Relaxed surfaces of CrRh2Se4 (C2/m)

Miller indices refer to the conventional cell with roughly a = 12.7 Å, b = 3.7 Å, c = 6.6 Å, beta = 119.6°. A slab's termination, or an adsorbate's site, needn't be the most stable one. Unless it was free, the lattice is the bulk crystal's, which may come from another functional.

A (20-1) slab (2 Cr, 4 Rh and 8 Se atoms), relaxed in RPBE:
14
Lattice="3.7366 0 0 -1.8683 6.6189 0 0 0 23.3694" pbc="T T F"
Se 1.868 5.562 7.224
Se 1.868 2.191 7.739
Rh 0 3.836 7.735
Cr 0 6.387 8.841
Se 0 4.03 10.16
Rh 1.868 2.434 10.295
Se 0 0.537 10.509
Se 1.868 2.136 12.86
Rh 0 0.239 13.075
Se 0 5.262 13.21
Cr 0 2.904 14.529
Se 0 0.481 15.63
Rh 0 5.455 15.635
Se 1.868 3.729 16.146

A (20-1) slab with C added as an adsorbate (1 C, 4 Cr, 8 Rh and 16 Se atoms, net moment 1.1 μB), relaxed in RPBE with the first 14 atoms held:
29
Lattice="1.8683 6.6189 0 -7.4732 0 0 0 0 23.3694" pbc="T T F"
Se -5.605 5.562 5.974
Se -1.868 5.562 5.974
Se -5.605 2.191 6.489
Se -1.868 2.191 6.489
Rh -3.737 3.836 6.485
Rh 0 3.836 6.485
Cr -3.737 6.387 7.591
Cr 0 6.387 7.591
Se -3.737 4.03 8.91
Se 0 4.03 8.91
Rh -5.605 2.434 9.045
Rh -1.868 2.434 9.045
Se -3.737 0.537 9.259
Se 0 0.537 9.259
Se -1.855 2.164 11.546
Se -5.612 2.181 11.577
Rh 0.011 0.369 11.824
Rh -3.738 0.413 11.923
Se -3.706 5.425 12.208
Se -0.023 5.428 12.24
Cr -3.561 3.096 13.374
Cr -0.151 3.085 13.352
C -1.847 3.295 14.201
Se 0.001 0.723 14.322
Se -3.728 0.737 14.462
Rh -3.778 5.754 14.663
Rh 0.047 5.771 14.701
Se -5.606 3.901 14.949
Se -1.869 4.428 15.725

A (20-1) slab (4 Cr, 8 Rh and 16 Se atoms), relaxed in RPBE with the first 14 atoms held:
28
Lattice="1.8683 6.6189 0 -7.4732 0 0 0 0 23.3694" pbc="T T F"
Se -5.605 5.562 5.974
Se -1.868 5.562 5.974
Se -5.605 2.191 6.489
Se -1.868 2.191 6.489
Rh -3.737 3.836 6.485
Rh 0 3.836 6.485
Cr -3.737 6.387 7.591
Cr 0 6.387 7.591
Se -3.737 4.03 8.91
Se 0 4.03 8.91
Rh -5.605 2.434 9.045
Rh -1.868 2.434 9.045
Se -3.737 0.537 9.259
Se 0 0.537 9.259
Se -5.603 2.151 11.607
Se -1.865 2.151 11.607
Rh -3.736 0.261 11.824
Rh -0.001 0.255 11.821
Se -3.735 5.282 11.957
Se -0.002 5.28 11.957
Cr -3.735 2.926 13.274
Cr 0.005 2.924 13.275
Se -3.732 0.509 14.382
Se 0.004 0.509 14.381
Rh -3.732 5.478 14.378
Rh 0.003 5.478 14.378
Se -5.6 3.755 14.891
Se -1.865 3.763 14.892

A (20-1) slab with H added as an adsorbate (4 Cr, 1 H, 8 Rh and 16 Se atoms, net moment 0.3 μB), relaxed in r2SCAN with the first 14 atoms held:
29
Lattice="1.8423 6.5675 0 -7.3693 0 0 0 0 23.2144" pbc="T T F"
Se -3.685 2.404 5.944
Se 0 2.404 5.944
Rh -5.527 0.679 6.422
Rh -1.842 0.679 6.422
Se -5.527 5.628 6.468
Se -1.842 5.628 6.468
Cr -5.527 3.245 7.555
Cr -1.842 3.245 7.555
Se -5.527 0.907 8.816
Se -1.842 0.907 8.816
Rh -5.527 5.895 8.993
Rh -1.842 5.895 8.993
Se -3.685 4.02 9.198
Se 0 4.02 9.198
Se -5.525 5.661 11.524
Se -1.844 5.653 11.521
Rh -3.672 3.815 11.742
Rh -0.012 3.812 11.742
Se -5.525 2.165 11.79
Se -1.846 2.23 11.929
Cr 0.006 6.448 13.174
Cr -3.693 6.495 13.186
Se -3.689 4.039 14.215
Se 0.001 4.014 14.22
Rh -1.846 2.409 14.322
Rh -5.528 2.451 14.465
Se -3.688 0.675 14.818
Se 0.002 0.686 14.827
H -5.528 2.705 15.991

A (20-1) slab with O added as an adsorbate (4 Cr, 1 O, 8 Rh and 16 Se atoms, net moment 0.1 μB), relaxed in r2SCAN with the first 14 atoms held:
29
Lattice="1.8423 6.5675 0 -7.3693 0 0 0 0 23.2144" pbc="T T F"
Se -3.685 2.404 5.944
Se 0 2.404 5.944
Rh -5.527 0.679 6.422
Rh -1.842 0.679 6.422
Se -5.527 5.628 6.468
Se -1.842 5.628 6.468
Cr -5.527 3.245 7.555
Cr -1.842 3.245 7.555
Se -5.527 0.907 8.816
Se -1.842 0.907 8.816
Rh -5.527 5.895 8.993
Rh -1.842 5.895 8.993
Se -3.685 4.02 9.198
Se 0 4.02 9.198
Se -1.832 5.643 11.438
Se -5.529 5.733 11.535
Rh 0.001 3.813 11.738
Rh -3.695 3.861 11.816
Se -5.5 2.27 12.053
Se -1.877 2.281 12.059
Cr -3.606 6.508 13.138
Cr -0.07 6.499 13.132
O -3.676 0.011 14.088
Se 0.023 4.218 14.213
Se -3.717 4.235 14.347
Rh -5.547 2.635 14.49
Rh -1.832 2.668 14.488
Se -0.023 0.828 14.799
Se -3.678 1.342 15.336

A (20-1) slab (4 Cr, 8 Rh and 16 Se atoms), relaxed in r2SCAN with the first 14 atoms held:
28
Lattice="1.8423 6.5675 0 -7.3693 0 0 0 0 23.2144" pbc="T T F"
Se -3.685 2.404 5.944
Se 0 2.404 5.944
Rh -5.527 0.679 6.422
Rh -1.842 0.679 6.422
Se -5.527 5.628 6.468
Se -1.842 5.628 6.468
Cr -5.527 3.245 7.555
Cr -1.842 3.245 7.555
Se -5.527 0.907 8.816
Se -1.842 0.907 8.816
Rh -5.527 5.895 8.993
Rh -1.842 5.895 8.993
Se -3.685 4.02 9.198
Se 0 4.02 9.198
Se -5.526 5.656 11.516
Se -1.841 5.657 11.517
Rh -3.685 3.784 11.722
Rh -0.001 3.781 11.721
Se -5.527 2.205 11.901
Se -1.844 2.204 11.9
Cr -3.685 6.432 13.16
Cr 0.001 6.431 13.16
Se -3.683 4.049 14.246
Se 0.001 4.048 14.246
Rh -5.525 2.427 14.295
Rh -1.842 2.428 14.294
Se -3.685 0.706 14.769
Se 0 0.705 14.772
